Relaxed point defects in Al4CON2 (I-42m)

Each is one defect in a periodic cell, named by the atoms that it adds and removes. Nearby atoms may have rearranged, and its site needn't be the most stable one. Unless it was free, the lattice is the bulk crystal's, which may come from another functional.

One N vacancy (Al40C10N19O10, charge +3), relaxed in r2SCAN:
79
Lattice="-8.7817 4.3908 0 -4.3908 -8.7817 0 4.3908 0 8.9591" pbc="T T T"
C -4.409 -8.741 0.013
C -4.37 -4.45 0.033
O -2.193 -2.195 0.004
Al -5.776 -5.272 0.913
Al -11.796 -3.518 0.901
Al -9.809 -5.521 1.133
Al -7.762 -3.256 1.134
Al -3.315 -3.3 1.145
Al -5.479 -1.066 1.137
Al -1.07 -1.092 1.144
Al -9.832 -1.041 1.139
Al -3.343 1.044 1.145
Al -7.691 1.075 1.137
N -10.938 -4.409 2.242
N -6.635 -4.369 2.243
N -2.171 -4.348 2.231
N -8.802 -2.169 2.249
N -4.413 -2.215 2.221
N -6.586 0.002 2.237
N -2.215 -0.042 2.231
N -8.752 2.22 2.223
N -4.377 2.172 2.247
Al -7.688 -5.513 3.327
Al -9.888 -3.265 3.327
Al -5.542 -3.245 3.327
Al -1.054 -3.22 3.334
Al -3.328 -1.174 3.338
Al -7.653 -1.107 3.336
Al -5.52 1.11 3.339
Al -7.632 3.248 3.333
Al -3.068 -5.206 3.566
Al -1.334 0.805 3.584
C -6.561 -6.571 4.45
C -2.239 -6.604 4.455
O -8.785 -4.389 4.467
O -0.006 -4.389 4.475
O -4.393 -4.349 4.495
C -6.591 -2.186 4.481
C -2.18 -2.192 4.471
O -4.383 -0.002 4.477
O 0.002 -0.045 4.505
C -6.581 2.187 4.485
Al -3.293 -7.676 5.637
Al -5.508 -5.503 5.624
Al -1.113 -5.499 5.619
Al -7.662 -3.266 5.608
Al -5.521 -1.112 5.622
Al -7.646 1.113 5.631
Al -3.284 1.114 5.635
Al -5.522 3.272 5.621
Al -3.252 -3.208 5.663
Al -1.12 -1.185 5.691
N -4.414 -6.594 6.698
N -0.018 -6.59 6.698
N -6.583 -4.384 6.71
N -2.201 -4.396 6.718
N -4.377 -2.165 6.714
N -6.586 -0.003 6.729
N -2.187 0 6.706
N 2.191 0.005 6.716
N -4.383 2.212 6.714
N 0.013 -2.238 6.758
Al -1.091 -7.692 7.789
Al -3.377 -5.463 7.761
Al -5.415 -3.313 7.754
Al -1.083 -3.326 7.826
Al -7.7 -1.096 7.784
Al 1.078 -1.075 7.822
Al -3.316 -1.049 7.819
Al -5.46 1.074 7.81
Al -1.078 1.065 7.813
Al -3.305 3.313 7.8
O -2.242 -6.59 8.934
O -6.547 -2.194 8.929
C -4.395 -4.387 8.953
O -2.198 -2.206 8.957
C -4.381 0.02 8.956
C -0.007 -0.009 8.95
O -2.19 2.208 8.953

One N vacancy (Al40C10N19O10, charge +1), loosely relaxed in r2SCAN:
79
Lattice="-8.7817 4.3908 0 -4.3908 -8.7817 0 4.3908 0 8.9591" pbc="T T T"
C -4.405 -8.761 0.005
O -6.593 -6.588 0.004
C -8.782 -4.389 0.003
C -4.38 -4.415 0.008
O -10.972 -2.196 -0.001
O -6.58 -2.2 0.003
O -2.196 -2.195 0.003
C -8.779 0.001 0
C -4.391 0.003 0.001
O -6.591 2.204 0.002
Al -9.851 -5.471 1.138
Al -5.524 -5.44 1.1
Al -12.042 -3.342 1.096
Al -7.713 -3.307 1.138
Al -3.318 -3.315 1.144
Al -9.845 -1.072 1.143
Al -5.464 -1.067 1.145
Al -1.076 -1.078 1.144
Al -7.708 1.07 1.144
Al -3.329 1.074 1.147
N -10.981 -4.388 2.241
N -6.585 -4.393 2.242
N -2.199 -4.394 2.235
N -8.781 -2.195 2.244
N -4.387 -2.194 2.235
N -6.586 0.002 2.241
N -2.191 0.003 2.238
N -8.782 2.197 2.235
N -4.391 2.199 2.245
Al -7.664 -5.51 3.334
Al -9.901 -3.269 3.332
Al -5.512 -3.258 3.334
Al -1.114 -3.264 3.338
Al -7.654 -1.121 3.336
Al -3.275 -1.126 3.342
Al -5.517 1.123 3.338
Al -7.66 3.258 3.336
Al -3.245 -5.454 3.381
Al -1.15 1.064 3.384
C -6.569 -6.573 4.472
C -2.216 -6.599 4.472
O -8.782 -4.389 4.472
O -4.391 -4.383 4.479
O -0.006 -4.397 4.475
C -6.582 -2.194 4.478
C -2.19 -2.196 4.477
O -4.384 0.006 4.48
O -0.002 -0.009 4.478
C -6.588 2.194 4.482
Al -3.282 -7.666 5.631
Al -5.508 -5.504 5.631
Al -1.13 -5.508 5.616
Al -7.657 -3.266 5.617
Al -3.26 -3.253 5.633
Al -5.512 -1.12 5.623
Al -1.126 -1.14 5.641
Al -7.659 1.119 5.625
Al -3.261 1.121 5.624
Al -5.516 3.27 5.622
N -4.394 -6.585 6.719
N -0.009 -6.588 6.705
N -6.584 -4.384 6.72
N -2.196 -4.394 6.72
N -4.387 -2.191 6.719
N 0 -2.209 6.731
N -6.583 0.001 6.721
N -2.19 0.002 6.718
N 2.191 0.001 6.717
N -4.382 2.209 6.719
Al -1.085 -7.7 7.802
Al -3.331 -5.458 7.808
Al 1.077 -5.471 7.799
Al -5.449 -3.318 7.805
Al -1.076 -3.327 7.822
Al -3.316 -1.069 7.816
Al 1.069 -1.072 7.818
Al -5.458 1.073 7.814
Al -1.075 1.074 7.818
Al -3.313 3.327 7.816

One N vacancy (Al40C10N19O10, charge -1), loosely relaxed in r2SCAN:
79
Lattice="-8.7817 4.3908 0 -4.3908 -8.7817 0 4.3908 0 8.9591" pbc="T T T"
O -6.573 -6.58 0.021
Al -9.826 -5.455 1.131
Al -7.722 -3.303 1.134
Al -3.31 -3.307 1.128
Al -9.871 -1.073 1.112
Al -5.462 -1.067 1.134
Al -7.709 1.079 1.144
Al -3.334 1.063 1.138
Al -5.41 -5.404 1.173
Al -1.042 -1.021 1.212
Al -3.538 -7.872 1.458
N -6.608 -4.373 2.234
N -2.177 -4.36 2.223
N -8.775 -2.169 2.234
N -4.41 -2.212 2.229
N -6.576 0.007 2.235
N -2.308 -0.045 2.23
N -8.774 2.167 2.247
N -4.385 2.192 2.233
N -10.874 -4.418 2.255
Al -7.626 -5.544 3.316
Al -3.315 -5.457 3.269
Al -9.889 -3.261 3.319
Al -5.521 -3.273 3.331
Al -1.119 -3.258 3.337
Al -7.654 -1.107 3.327
Al -3.312 -1.143 3.344
Al 1.063 -1.035 3.324
Al -1.017 0.89 3.302
Al -5.527 1.15 3.332
C -6.48 -6.641 4.397
C -2.257 -6.586 4.43
O -8.757 -4.393 4.474
O -4.399 -4.366 4.498
O -0.009 -4.395 4.476
C -6.583 -2.184 4.474
C -2.204 -2.194 4.489
O -4.399 0.013 4.481
C -6.612 2.227 4.464
O 0.003 -0.076 4.704
Al -3.284 -7.672 5.646
Al -5.493 -5.526 5.605
Al -1.148 -5.516 5.593
Al -7.654 -3.268 5.615
Al -3.279 -3.262 5.63
Al 1.124 -3.254 5.623
Al -5.517 -1.111 5.627
Al -3.231 1.124 5.585
Al -5.514 3.278 5.611
Al -1.137 -1.15 5.68
N -4.385 -6.574 6.733
N -0.01 -6.578 6.69
N -6.571 -4.395 6.696
N -2.2 -4.397 6.706
N -4.398 -2.191 6.718
N 0.001 -2.213 6.742
N -6.58 0.017 6.712
N -2.214 0.004 6.725
N 2.216 0.012 6.726
N -4.36 2.21 6.687
Al -1.06 -7.695 7.819
Al -3.31 -5.459 7.822
Al 1.09 -5.475 7.816
Al -5.487 -3.302 7.832
Al -1.079 -3.327 7.806
Al -3.335 -1.061 7.812
Al 1.084 -1.07 7.816
Al -5.45 1.093 7.807
Al -1.081 1.078 7.806
Al -3.31 3.341 7.806
C -8.779 -4.379 8.944
C -4.38 -4.379 8.941
C 0.014 -4.375 8.928
O 2.202 -2.187 8.948
O -6.548 -2.143 8.904
C -0.011 0.002 8.936
O -2.199 -2.193 8.951
C -4.386 0.018 8.953
O -2.19 2.208 8.952

One N vacancy (Al40C10N19O10, charge -3), loosely relaxed in r2SCAN:
79
Lattice="-8.7817 4.3908 0 -4.3908 -8.7817 0 4.3908 0 8.9591" pbc="T T T"
Al -9.842 -5.433 1.119
Al -7.73 -3.338 1.126
Al -9.843 -1.064 1.089
Al -5.465 -1.081 1.141
Al -7.71 1.082 1.144
Al -3.339 1.065 1.084
Al -3.331 -3.353 1.208
Al -1.059 -1.046 1.206
Al -3.627 -7.834 1.445
Al -5.151 -5.351 1.471
N -10.905 -4.391 2.227
N -6.656 -4.379 2.227
N -2.063 -4.344 2.217
N -8.772 -2.177 2.215
N -4.412 -2.171 2.241
N -2.331 -0.053 2.206
N -6.586 -0.002 2.233
N -8.758 2.169 2.243
N -4.403 2.185 2.205
Al -7.646 -5.542 3.279
Al -3.337 -5.3 3.287
Al -5.435 -3.384 3.307
Al -1.077 -3.256 3.336
Al -9.922 -3.231 3.29
Al -7.638 -1.145 3.322
Al -3.308 -1.142 3.334
Al 1.04 -1.001 3.298
Al -1.057 0.921 3.261
Al -5.535 1.148 3.314
C -6.499 -6.611 4.397
C -2.286 -6.555 4.416
C -6.625 2.232 4.438
O -8.783 -4.385 4.471
C -6.548 -2.227 4.453
C -2.193 -2.202 4.487
O -8.773 -0.015 4.484
O -4.395 0.015 4.472
O -4.39 -4.32 4.722
O -0.007 -0.069 4.704
Al -3.299 -7.663 5.638
Al -5.501 -5.508 5.634
Al -1.154 -5.522 5.599
Al -7.658 -3.267 5.605
Al -5.513 -1.125 5.616
Al -7.654 1.136 5.611
Al -3.234 1.13 5.573
Al -5.527 3.279 5.59
Al -3.254 -3.25 5.685
Al -1.125 -1.151 5.674
N -4.411 -6.588 6.723
N -0.016 -6.588 6.688
N -6.604 -4.394 6.708
N -2.175 -4.4 6.733
N -4.374 -2.161 6.723
N -0.004 -2.231 6.737
N -6.578 0.018 6.688
N -2.21 0.005 6.707
N 2.201 -0.005 6.701
N -4.367 2.207 6.663
Al -1.088 -7.702 7.828
Al -3.308 -5.492 7.82
Al 1.085 -5.477 7.815
Al -1.051 -3.358 7.839
Al -5.482 -3.291 7.803
Al -3.32 -1.052 7.812
Al 1.079 -1.089 7.815
Al -5.456 1.095 7.798
Al -1.084 1.071 7.799
Al -3.334 3.333 7.805
O -2.315 -6.701 8.82
O -6.482 -2.094 8.819
C -4.393 -4.383 8.908
O 2.199 -2.199 8.936
C -4.363 0.037 8.932
C -0.042 -0.029 8.921
O -2.189 2.205 8.948
C -4.416 4.358 8.936
C 0.036 -4.392 8.952
O -2.206 -2.207 8.951

One N vacancy (Al40C10N19O10, charge -2, atomic moments summing to 0.3 μB), loosely relaxed in r2SCAN:
79
Lattice="-8.7817 4.3908 0 -4.3908 -8.7817 0 4.3908 0 8.9591" pbc="T T T"
O -6.59 -6.608 -0.001
Al -9.83 -5.448 1.124
Al -7.73 -3.32 1.129
Al -9.863 -1.073 1.089
Al -5.46 -1.076 1.136
Al -7.71 1.077 1.142
Al -3.332 1.063 1.126
Al -3.319 -3.335 1.152
Al -1.048 -1.039 1.204
Al -5.299 -5.394 1.285
Al -3.568 -7.847 1.457
N -10.887 -4.419 2.239
N -6.642 -4.385 2.223
N -2.128 -4.357 2.207
N -8.779 -2.174 2.219
N -4.409 -2.203 2.228
N -2.314 -0.055 2.221
N -6.579 0 2.231
N -8.767 2.163 2.243
N -4.393 2.185 2.223
Al -3.357 -5.411 3.225
Al -7.641 -5.542 3.301
Al -5.482 -3.339 3.312
Al -1.105 -3.268 3.325
Al -9.911 -3.25 3.297
Al -3.311 -1.15 3.335
Al -7.648 -1.13 3.319
Al 1.054 -1.025 3.311
Al -1.037 0.892 3.302
Al -5.531 1.146 3.324
C -6.488 -6.623 4.403
C -2.286 -6.575 4.409
O -8.769 -4.391 4.474
C -6.564 -2.21 4.455
C -2.193 -2.201 4.481
O -8.786 -0.016 4.473
O -4.393 0.011 4.473
C -6.616 2.227 4.454
O -4.396 -4.346 4.602
O -0.002 -0.076 4.709
Al -3.288 -7.669 5.642
Al -5.487 -5.515 5.621
Al -1.159 -5.527 5.583
Al -7.654 -3.268 5.604
Al -3.266 -3.267 5.642
Al -5.51 -1.123 5.613
Al -7.659 1.134 5.61
Al -3.232 1.126 5.58
Al -5.52 3.28 5.601
Al -1.132 -1.153 5.675
N -4.387 -6.582 6.737
N -6.586 -4.396 6.699
N -2.186 -4.404 6.714
N -8.797 -2.194 6.682
N -4.376 -2.181 6.708
N -0.001 -2.222 6.735
N -6.575 0.017 6.685
N -2.206 0.006 6.717
N 2.215 0.01 6.721
N -4.361 2.21 6.674
Al -1.06 -7.697 7.832
Al -3.298 -5.472 7.832
Al -5.477 -3.296 7.806
Al -1.064 -3.343 7.814
Al -7.688 -1.086 7.8
Al -3.326 -1.06 7.807
Al 1.084 -1.079 7.813
Al -5.449 1.088 7.795
Al -1.077 1.076 7.807
Al -3.317 3.335 7.807
O -6.498 -2.111 8.826
C -4.386 -4.381 8.922
C 0.028 -4.386 8.923
O -2.198 -2.2 8.947
O 2.201 -2.196 8.933
C -4.37 0.025 8.937
C -0.016 -0.009 8.932
O -2.185 2.204 8.95
C -4.394 4.378 8.946

One N vacancy (Al40C10N19O10, atomic moments summing to 0.4 μB), loosely relaxed in r2SCAN:
79
Lattice="-8.7817 4.3908 0 -4.3908 -8.7817 0 4.3908 0 8.9591" pbc="T T T"
O -6.57 -6.569 0.025
O -11.004 -2.21 0.026
O -2.189 -2.19 -0.001
C -8.786 0.003 0.002
Al -9.836 -5.469 1.138
Al -7.723 -3.303 1.137
Al -3.316 -3.314 1.139
Al -9.867 -1.074 1.138
Al -5.464 -1.068 1.138
Al -7.712 1.075 1.144
Al -3.324 1.069 1.143
Al -3.376 -7.771 1.244
Al -5.456 -5.412 1.155
Al -1.061 -1.05 1.166
N -10.922 -4.407 2.248
N -6.609 -4.375 2.239
N -2.18 -4.368 2.233
N -8.783 -2.18 2.242
N -4.4 -2.202 2.231
N -6.583 0.004 2.235
N -2.247 -0.026 2.232
N -8.774 2.194 2.241
N -4.385 2.19 2.242
Al -7.641 -5.53 3.327
Al -3.301 -5.442 3.312
Al -9.899 -3.263 3.33
Al -5.515 -3.27 3.33
Al -1.115 -3.251 3.341
Al -7.654 -1.115 3.332
Al -3.29 -1.136 3.341
Al -1.047 0.984 3.306
Al -5.521 1.131 3.336
Al -7.679 3.306 3.333
C -6.506 -6.62 4.42
C -2.247 -6.578 4.441
O -8.771 -4.394 4.474
O -4.395 -4.367 4.498
O -0.006 -4.392 4.475
C -6.582 -2.191 4.474
C -2.2 -2.193 4.489
O -4.391 0.005 4.479
C -6.598 2.204 4.475
O 0.007 -0.049 4.589
Al -3.279 -7.664 5.632
Al -5.498 -5.519 5.613
Al -1.143 -5.508 5.6
Al -7.657 -3.266 5.614
Al -3.272 -3.254 5.639
Al 1.124 -3.266 5.628
Al -5.516 -1.12 5.625
Al -3.239 1.12 5.594
Al -5.516 3.271 5.618
Al -1.128 -1.141 5.657
N -4.387 -6.58 6.728
N -0.013 -6.581 6.695
N -6.58 -4.395 6.703
N -2.199 -4.394 6.715
N -4.402 -2.193 6.73
N 0.004 -2.206 6.735
N -6.584 0 6.722
N -2.202 0.004 6.723
N 2.204 0.009 6.721
N -4.369 2.2 6.697
Al -1.073 -7.695 7.812
Al -3.317 -5.459 7.819
Al 1.073 -5.476 7.814
Al -5.48 -3.319 7.825
Al -1.077 -3.322 7.812
Al -3.328 -1.064 7.815
Al 1.078 -1.07 7.818
Al -5.456 1.079 7.809
Al -1.075 1.075 7.814
Al -3.313 3.327 7.806
C -0.006 -8.772 8.942
C 0.009 -4.388 8.943
C -4.388 -4.386 8.953
O -2.198 -2.196 8.955
C -0.002 0.004 8.95
O -2.197 2.204 8.957

One N vacancy (Al40C10N19O10, charge +2, atomic moments summing to 0.4 μB), relaxed in r2SCAN:
79
Lattice="-8.7817 4.3908 0 -4.3908 -8.7817 0 4.3908 0 8.9591" pbc="T T T"
C -4.412 -8.756 0.005
C -8.782 -4.388 0
C -4.37 -4.427 0.018
O -6.582 -2.201 0.004
O -2.195 -2.195 0.005
C -8.775 0.009 0.001
Al -5.636 -5.366 1.019
Al -11.932 -3.421 1.006
Al -9.834 -5.492 1.132
Al -7.733 -3.285 1.135
Al -3.314 -3.306 1.147
Al -9.838 -1.058 1.142
Al -5.467 -1.066 1.144
Al -1.075 -1.086 1.145
Al -7.7 1.072 1.143
Al -3.336 1.062 1.148
N -10.962 -4.399 2.242
N -6.606 -4.38 2.244
N -2.185 -4.372 2.235
N -8.788 -2.184 2.246
N -4.395 -2.203 2.233
N -6.585 0.001 2.241
N -2.203 -0.019 2.237
N -8.77 2.207 2.231
N -4.387 2.19 2.245
Al -7.678 -5.509 3.33
Al -9.893 -3.268 3.328
Al -5.524 -3.251 3.334
Al -1.087 -3.245 3.34
Al -7.653 -1.114 3.338
Al -3.297 -1.145 3.348
Al -5.519 1.118 3.34
Al -7.649 3.253 3.336
Al -3.166 -5.345 3.463
Al -1.233 0.948 3.477
C -6.567 -6.564 4.466
C -2.223 -6.607 4.468
O -8.783 -4.388 4.469
O -4.386 -4.368 4.487
O -0.006 -4.393 4.478
C -6.585 -2.19 4.48
C -2.186 -2.196 4.477
O -4.385 0.004 4.482
O -0.003 -0.025 4.493
C -6.586 2.193 4.484
Al -3.288 -7.673 5.638
Al -5.504 -5.5 5.631
Al -1.123 -5.501 5.617
Al -7.659 -3.266 5.614
Al -3.255 -3.233 5.649
Al -5.516 -1.117 5.626
Al -7.652 1.118 5.63
Al -3.271 1.116 5.628
Al -5.518 3.27 5.622
Al -1.127 -1.159 5.665
N -4.401 -6.588 6.711
N -0.014 -6.589 6.701
N -6.583 -4.384 6.715
N -2.196 -4.394 6.72
N -4.383 -2.181 6.719
N 0.005 -2.222 6.746
N -6.584 -0.001 6.726
N -2.191 0.002 6.714
N 2.192 0.002 6.718
N -4.381 2.211 6.718
Al -1.09 -7.694 7.795
Al -3.349 -5.457 7.789
Al -5.434 -3.318 7.785
Al -1.082 -3.325 7.827
Al -7.701 -1.089 7.791
Al -3.316 -1.061 7.818
Al 1.073 -1.074 7.821
Al -5.458 1.073 7.813
Al -1.075 1.069 7.815
Al -3.305 3.321 7.81
O -6.565 -2.197 8.946
O -2.22 -6.585 8.952
C -0.002 -0.001 8.957
O -2.196 2.204 8.957

One N vacancy (Al40C10N19O10, charge +3), relaxed in HSE06:
79
Lattice="-8.7817 4.3908 0 -4.3908 -8.7817 0 4.3908 0 8.9591" pbc="T T T"
C -4.41 -8.737 0.014
C -4.372 -4.457 0.038
O -6.588 -2.208 -0.001
O -2.195 -2.195 0.006
Al -5.783 -5.27 0.911
Al -11.788 -3.522 0.894
Al -9.808 -5.527 1.135
Al -7.762 -3.253 1.139
Al -3.325 -3.298 1.143
Al -5.478 -1.067 1.136
Al -1.065 -1.094 1.141
Al -9.834 -1.037 1.144
Al -7.688 1.074 1.139
Al -3.342 1.042 1.151
N -10.933 -4.406 2.241
N -6.638 -4.374 2.246
N -2.177 -4.342 2.229
N -8.799 -2.162 2.246
N -4.416 -2.214 2.225
N -6.584 -0.001 2.239
N -2.212 -0.048 2.231
N -8.751 2.217 2.222
N -4.378 2.169 2.247
Al -7.693 -5.516 3.329
Al -9.884 -3.259 3.324
Al -5.546 -3.247 3.324
Al -1.052 -3.219 3.331
Al -3.333 -1.173 3.338
Al -7.655 -1.105 3.339
Al -5.52 1.109 3.341
Al -7.627 3.246 3.326
Al -3.065 -5.202 3.567
Al -1.336 0.799 3.585
C -6.554 -6.568 4.443
C -2.243 -6.607 4.449
O -8.787 -4.385 4.467
O -0.013 -4.39 4.479
O -4.389 -4.348 4.493
C -6.591 -2.186 4.481
C -2.181 -2.192 4.47
O -4.381 0.001 4.482
O 0.004 -0.047 4.501
C -6.581 2.189 4.486
Al -3.292 -7.675 5.638
Al -5.509 -5.505 5.625
Al -1.117 -5.509 5.62
Al -7.66 -3.268 5.609
Al -5.523 -1.109 5.623
Al -7.645 1.111 5.63
Al -3.282 1.125 5.633
Al -5.519 3.272 5.622
Al -3.254 -3.203 5.672
Al -1.118 -1.187 5.694
N -4.414 -6.595 6.696
N -0.016 -6.592 6.697
N -6.583 -4.385 6.711
N -2.196 -4.392 6.717
N -4.379 -2.159 6.718
N -6.588 -0.003 6.732
N -2.19 0.002 6.701
N 2.191 0.002 6.717
N -4.385 2.211 6.717
N 0.015 -2.239 6.755
Al -1.09 -7.692 7.786
Al -3.378 -5.462 7.753
Al -5.411 -3.315 7.751
Al -1.076 -3.326 7.829
Al -7.705 -1.097 7.784
Al 1.076 -1.077 7.821
Al -3.312 -1.048 7.819
Al -5.463 1.075 7.811
Al -1.079 1.065 7.809
Al -3.309 3.313 7.799
O -2.244 -6.588 8.934
O -6.545 -2.193 8.928
C -4.392 -4.389 8.956
C -4.382 0.02 8.957
C -0.006 -0.007 8.95
O -2.19 2.207 8.951

One N vacancy (Al40C10N19O10, charge +2, atomic moments summing to 0.3 μB), loosely relaxed in HSE06:
79
Lattice="-8.7817 4.3908 0 -4.3908 -8.7817 0 4.3908 0 8.9591" pbc="T T T"
C -4.411 -8.75 0.011
C -8.783 -4.389 0.003
C -4.37 -4.431 0.019
O -2.194 -2.197 0.007
C -8.777 0.011 -0.001
O -6.586 2.212 0.001
Al -5.636 -5.365 1.018
Al -11.929 -3.418 1.012
Al -9.828 -5.497 1.143
Al -7.736 -3.283 1.143
Al -3.317 -3.306 1.146
Al -9.838 -1.055 1.146
Al -5.475 -1.068 1.139
Al -1.073 -1.087 1.145
Al -7.698 1.072 1.142
Al -3.336 1.06 1.148
N -10.959 -4.394 2.243
N -6.607 -4.387 2.244
N -2.19 -4.373 2.236
N -8.791 -2.18 2.248
N -4.401 -2.203 2.226
N -6.585 0 2.24
N -2.201 -0.019 2.236
N -8.767 2.207 2.229
N -4.381 2.183 2.251
Al -7.68 -5.508 3.334
Al -9.89 -3.267 3.331
Al -5.527 -3.249 3.327
Al -1.086 -3.243 3.335
Al -3.301 -1.151 3.338
Al -7.653 -1.114 3.337
Al -5.52 1.115 3.341
Al -7.645 3.252 3.332
Al -3.169 -5.341 3.464
Al -1.231 0.945 3.473
C -6.564 -6.567 4.463
C -2.227 -6.606 4.464
O -8.784 -4.387 4.474
O -4.392 -4.371 4.484
O -0.01 -4.394 4.477
C -6.585 -2.19 4.482
C -2.186 -2.194 4.475
O -4.376 0.004 4.479
O -0.001 -0.022 4.489
C -6.584 2.194 4.486
Al -3.285 -7.67 5.639
Al -5.511 -5.501 5.636
Al -1.124 -5.506 5.617
Al -7.659 -3.264 5.617
Al -3.257 -3.233 5.648
Al -5.513 -1.115 5.622
Al -7.654 1.116 5.628
Al -3.27 1.121 5.631
Al -5.519 3.271 5.628
Al -1.121 -1.162 5.665
N -4.405 -6.59 6.71
N -0.013 -6.586 6.704
N -6.584 -4.381 6.722
N -2.198 -4.395 6.719
N -4.38 -2.177 6.718
N 0.006 -2.224 6.744
N -6.581 0 6.722
N -2.186 0.002 6.711
N 2.189 0.001 6.721
N -4.38 2.211 6.718
Al -1.087 -7.697 7.793
Al -3.353 -5.46 7.785
Al -5.43 -3.314 7.784
Al -1.077 -3.329 7.824
Al -7.701 -1.085 7.787
Al -3.313 -1.057 7.819
Al 1.073 -1.078 7.821
Al -5.458 1.076 7.81
Al -1.079 1.071 7.819
Al -3.312 3.322 7.811
O -6.569 -2.197 8.948
O -2.216 -6.583 8.953
O -2.194 -2.211 8.958
C -0.002 -0.003 8.956

One N vacancy (Al40C10N19O10, charge +1), loosely relaxed in HSE06:
79
Lattice="-8.7817 4.3908 0 -4.3908 -8.7817 0 4.3908 0 8.9591" pbc="T T T"
C -4.402 -8.757 0.009
O -6.589 -6.58 0.006
C -8.782 -4.39 0.005
C -4.384 -4.419 0.011
O -10.978 -2.2 0.004
O -6.584 -2.207 0.003
O -2.194 -2.197 0.004
C -8.781 0.002 0
C -4.389 0.002 0.001
O -6.587 2.206 0.003
Al -9.85 -5.471 1.147
Al -5.514 -5.448 1.112
Al -12.049 -3.336 1.109
Al -7.715 -3.309 1.147
Al -3.318 -3.316 1.141
Al -9.849 -1.07 1.144
Al -5.466 -1.07 1.142
Al -1.075 -1.077 1.144
Al -7.705 1.071 1.144
Al -3.325 1.074 1.147
N -10.982 -4.383 2.243
N -6.582 -4.4 2.242
N -2.204 -4.395 2.237
N -8.784 -2.191 2.244
N -4.388 -2.197 2.231
N -6.585 -0.001 2.24
N -2.188 0.004 2.239
N -8.78 2.198 2.233
N -4.389 2.194 2.246
Al -7.668 -5.51 3.335
Al -9.9 -3.267 3.334
Al -5.513 -3.259 3.331
Al -1.112 -3.263 3.332
Al -7.656 -1.119 3.336
Al -3.277 -1.129 3.336
Al -5.519 1.121 3.338
Al -7.662 3.262 3.335
Al -3.252 -5.466 3.367
Al -1.142 1.071 3.371
C -6.565 -6.574 4.468
C -2.22 -6.596 4.467
O -8.782 -4.388 4.476
O -4.387 -4.391 4.471
O -0.008 -4.393 4.477
C -6.582 -2.194 4.478
C -2.192 -2.198 4.475
O -4.381 0.003 4.477
O -0.005 0 4.476
C -6.588 2.198 4.482
Al -3.278 -7.665 5.632
Al -5.508 -5.503 5.631
Al -1.131 -5.511 5.615
Al -7.659 -3.263 5.62
Al -3.265 -3.255 5.632
Al 1.124 -3.269 5.627
Al -5.511 -1.12 5.623
Al -1.125 -1.141 5.639
Al -3.262 1.123 5.623
Al -5.517 3.27 5.627
N -4.395 -6.586 6.717
N -0.009 -6.584 6.709
N -6.585 -4.383 6.72
N -2.197 -4.393 6.717
N -4.386 -2.191 6.72
N -0.002 -2.208 6.731
N -6.582 0 6.72
N -2.19 0.002 6.715
N 2.192 0.002 6.722
N -4.378 2.21 6.719
Al -1.082 -7.699 7.804
Al -3.332 -5.459 7.804
Al 1.077 -5.469 7.8
Al -5.45 -3.317 7.805
Al -1.074 -3.329 7.821
Al -3.314 -1.067 7.816
Al 1.071 -1.075 7.817
Al -5.458 1.075 7.81
Al -1.075 1.073 7.818
Al -3.313 3.329 7.818

One N vacancy (Al40C10N19O10, atomic moments summing to 0.3 μB), relaxed in HSE06:
79
Lattice="-8.7817 4.3908 0 -4.3908 -8.7817 0 4.3908 0 8.9591" pbc="T T T"
O -6.576 -6.577 0.02
O -10.997 -2.2 0.019
C -8.784 0.006 0.001
O -6.586 2.203 -0.001
Al -9.838 -5.467 1.143
Al -7.723 -3.302 1.14
Al -3.317 -3.312 1.135
Al -9.866 -1.071 1.138
Al -5.463 -1.067 1.139
Al -7.71 1.076 1.146
Al -3.326 1.067 1.147
Al -3.374 -7.766 1.243
Al -5.464 -5.415 1.154
Al -1.066 -1.059 1.159
N -10.931 -4.405 2.249
N -6.605 -4.375 2.24
N -2.186 -4.369 2.231
N -8.783 -2.178 2.242
N -4.397 -2.2 2.232
N -6.583 0.003 2.237
N -2.236 -0.024 2.23
N -8.775 2.197 2.242
N -4.386 2.19 2.243
Al -7.644 -5.527 3.324
Al -3.297 -5.445 3.315
Al -9.898 -3.263 3.327
Al -5.517 -3.263 3.331
Al -1.117 -3.255 3.337
Al -7.656 -1.113 3.332
Al -3.287 -1.133 3.338
Al -1.054 0.996 3.31
Al -5.518 1.127 3.335
Al -7.669 3.292 3.339
C -6.507 -6.61 4.42
C -2.251 -6.587 4.441
O -8.771 -4.391 4.476
O -4.395 -4.367 4.495
O -0.01 -4.394 4.476
C -6.583 -2.187 4.477
C -2.198 -2.192 4.486
O -4.386 0.004 4.479
C -6.591 2.197 4.48
O 0.006 -0.051 4.579
Al -3.286 -7.67 5.635
Al -5.497 -5.514 5.617
Al -1.147 -5.511 5.601
Al -7.657 -3.265 5.617
Al -3.273 -3.254 5.636
Al 1.122 -3.27 5.63
Al -5.513 -1.116 5.628
Al -3.237 1.122 5.596
Al -5.512 3.27 5.62
Al -1.123 -1.14 5.655
N -4.389 -6.58 6.727
N -0.015 -6.582 6.696
N -6.58 -4.391 6.707
N -2.202 -4.394 6.714
N -4.398 -2.192 6.728
N 0 -2.21 6.734
N -6.583 0 6.722
N -2.198 0.004 6.72
N 2.203 0.005 6.719
N -4.364 2.203 6.699
Al -1.075 -7.699 7.809
Al -3.32 -5.458 7.818
Al 1.072 -5.475 7.811
Al -5.475 -3.315 7.825
Al -1.078 -3.325 7.812
Al -3.325 -1.063 7.814
Al 1.077 -1.073 7.813
Al -5.453 1.08 7.805
Al -1.075 1.075 7.814
Al -3.311 3.329 7.808
C -0.005 -8.77 8.949
C 0.006 -4.394 8.948
C 0 0.002 8.95
C -4.389 -4.386 8.956
O -2.197 -2.195 8.956
O 2.199 -2.195 8.95
